Relaxed surfaces of Sr2Ga3O7 (R3m)

Miller indices refer to the conventional cell with roughly a = 13.2 Å, c = 8.1 Å. A slab's termination, or an adsorbate's site, needn't be the most stable one. Unless it was free, the lattice is the bulk crystal's, which may come from another functional.

A (10-10) slab (18 Ga, 42 O and 12 Sr atoms), relaxed in r2SCAN with the first 26 atoms held:
72
Lattice="8.1408 0 0 0 13.1482 0 0 0 26.7867" pbc="T T F"
O 4.76 2.865 11.496
O 4.76 10.283 11.496
O 4.454 0 11.985
Sr 0.937 0 12.289
Sr 6.364 4.454 12.413
Sr 6.364 8.694 12.413
O 1.74 4.718 12.565
O 1.74 8.43 12.565
Ga 4.15 1.651 12.721
Ga 4.15 11.497 12.721
O 2.376 1.731 13.19
O 2.376 11.418 13.19
O 7.804 2.809 13.462
O 7.804 10.34 13.462
Ga 1.436 3.254 13.627
Sr 2.803 6.574 13.637
O 5.222 6.574 13.637
O 6.719 6.574 13.637
Ga 1.436 9.894 13.627
O 7.474 0 14.125
O 5.09 2.035 14.259
O 5.09 11.113 14.259
Ga 6.864 1.668 14.563
Ga 6.864 11.48 14.563
O 2.047 3.709 15.291
O 2.047 9.439 15.291
O 7.757 9.808 7.901
O 6.912 6.742 7.991
Sr 1.509 10.928 8.395
Sr 3.771 6.86 8.728
Sr 1.774 1.67 8.787
O 4.169 1.806 8.791
Ga 7.014 8.481 8.771
O 3.907 11.486 8.838
Ga 6.817 5.527 9.239
O 5.229 8.555 9.313
O 5.115 4.92 9.473
O 2.484 9.086 9.584
O 2.4 3.765 9.655
Sr 5.398 13.131 9.728
Ga 4.218 3.305 9.803
Ga 4.158 9.98 9.795
O 0.99 12.826 9.797
O 7.998 0.647 9.984
O 7.84 4.681 10.414
O 2.263 6.518 10.491
O 7.775 8.091 10.473
Ga 1.511 4.891 10.768
Ga 1.435 8.15 10.782
O 1.751 6.572 15.85
Sr 3.365 1.795 16.041
Sr 6.391 6.918 16.028
O 2.192 12.875 16.049
Sr 3.744 11.01 16.286
O 7.191 1.816 16.419
O 6.837 11.37 16.361
Ga 1.296 4.911 16.472
Ga 1.434 8.279 16.565
O 7.588 4.869 16.701
O 7.82 8.484 16.867
Ga 6.637 3.399 16.955
O 4.917 3.482 17.437
O 5.278 9.214 17.426
O 2.797 13.04 17.432
Ga 7.039 9.996 17.628
Sr 0.275 12.787 17.593
Ga 3.855 4.853 17.921
O 4.743 6.394 17.932
O 2.162 4.456 18.039
Ga 4.088 8.087 18.066
O 2.428 8.583 18.08
O 7.797 10.953 18.883

A (11-20) slab (24 Ga, 56 O and 16 Sr atoms), relaxed in r2SCAN with the first 36 atoms held:
96
Lattice="8.1408 0 0 2.7136 15.1823 0 0 0 28.5482" pbc="T T F"
Sr 3.65 5.019 12.154
O 5.09 6.969 12.239
Sr 9.078 12.61 12.154
O 10.517 14.56 12.239
O 7.168 4.867 12.418
O 4.454 12.458 12.418
O 5.09 0.447 12.543
O 2.376 8.038 12.543
Ga 6.864 0.916 12.623
Ga 6.864 6.666 12.606
Ga 4.15 8.507 12.623
Ga 4.15 14.257 12.606
Sr 3.65 1.348 14.274
O 7.168 1.652 14.274
O 2.508 3.796 14.274
O 4.005 3.796 14.274
Sr 8.23 3.796 14.274
O 7.474 7.104 14.274
Sr 9.078 8.939 14.274
O 4.454 9.243 14.274
Sr 5.517 11.387 14.274
O 7.935 11.387 14.274
O 9.432 11.387 14.274
O 4.76 14.695 14.274
Ga 6.864 0.916 15.926
Ga 6.864 6.666 15.943
Ga 4.15 8.507 15.926
Ga 4.15 14.257 15.943
O 5.09 0.447 16.005
O 2.376 8.038 16.005
O 7.168 4.867 16.13
O 4.454 12.458 16.13
O 5.09 6.969 16.309
O 10.517 14.56 16.309
Sr 3.65 5.019 16.394
Sr 9.078 12.61 16.394
Sr 4.037 12.917 7.587
O 1.305 0.115 7.687
O 6.554 12.93 7.685
O 10.761 14.917 8.038
O 9.969 11.891 8.143
Sr 8.64 13.954 8.07
Ga 6.609 12.246 9.349
O 7.804 4.232 9.426
O 9.501 8.782 9.41
Ga 9.525 10.649 9.37
O 4.558 0.998 9.5
O 4.864 11.718 9.52
Sr 0.851 1.132 9.75
Ga 4.102 2.665 9.733
O 2.39 3.207 9.665
Ga 1.322 4.684 9.74
Sr 6.546 8.918 9.945
O 7.716 10.886 9.892
O 7.501 13.527 10.447
O 2.105 6.041 10.52
O 5.062 3.909 10.55
Ga 1.479 7.802 10.924
Ga 6.86 3.809 10.952
O 2.25 11.07 10.98
Ga 6.873 15.121 11.01
Ga 4.041 11.277 11.067
O 7.474 2.164 11.428
O 2.401 0.206 11.469
O 7.85 7.711 11.482
O 4.918 9.712 11.501
O 4.918 9.712 17.047
O 2.401 0.206 17.079
O 7.474 2.164 17.121
O 7.85 7.711 17.067
Ga 4.041 11.277 17.481
Ga 6.873 15.121 17.539
Ga 6.86 3.809 17.596
Ga 1.479 7.802 17.624
O 2.25 11.07 17.568
O 5.062 3.909 17.998
O 2.105 6.041 18.028
O 7.501 13.527 18.102
Sr 6.546 8.918 18.603
O 7.716 10.886 18.656
Sr 0.851 1.132 18.798
Ga 4.102 2.665 18.816
Ga 1.322 4.684 18.809
O 2.39 3.207 18.883
O 4.558 0.998 19.048
O 4.864 11.718 19.028
O 7.804 4.232 19.122
O 9.501 8.782 19.138
Ga 9.525 10.649 19.178
Ga 6.609 12.246 19.2
O 9.969 11.891 20.405
Sr 8.64 13.954 20.478
O 10.761 14.917 20.511
O 1.305 0.115 20.861
O 6.554 12.93 20.863
Sr 4.037 12.917 20.961
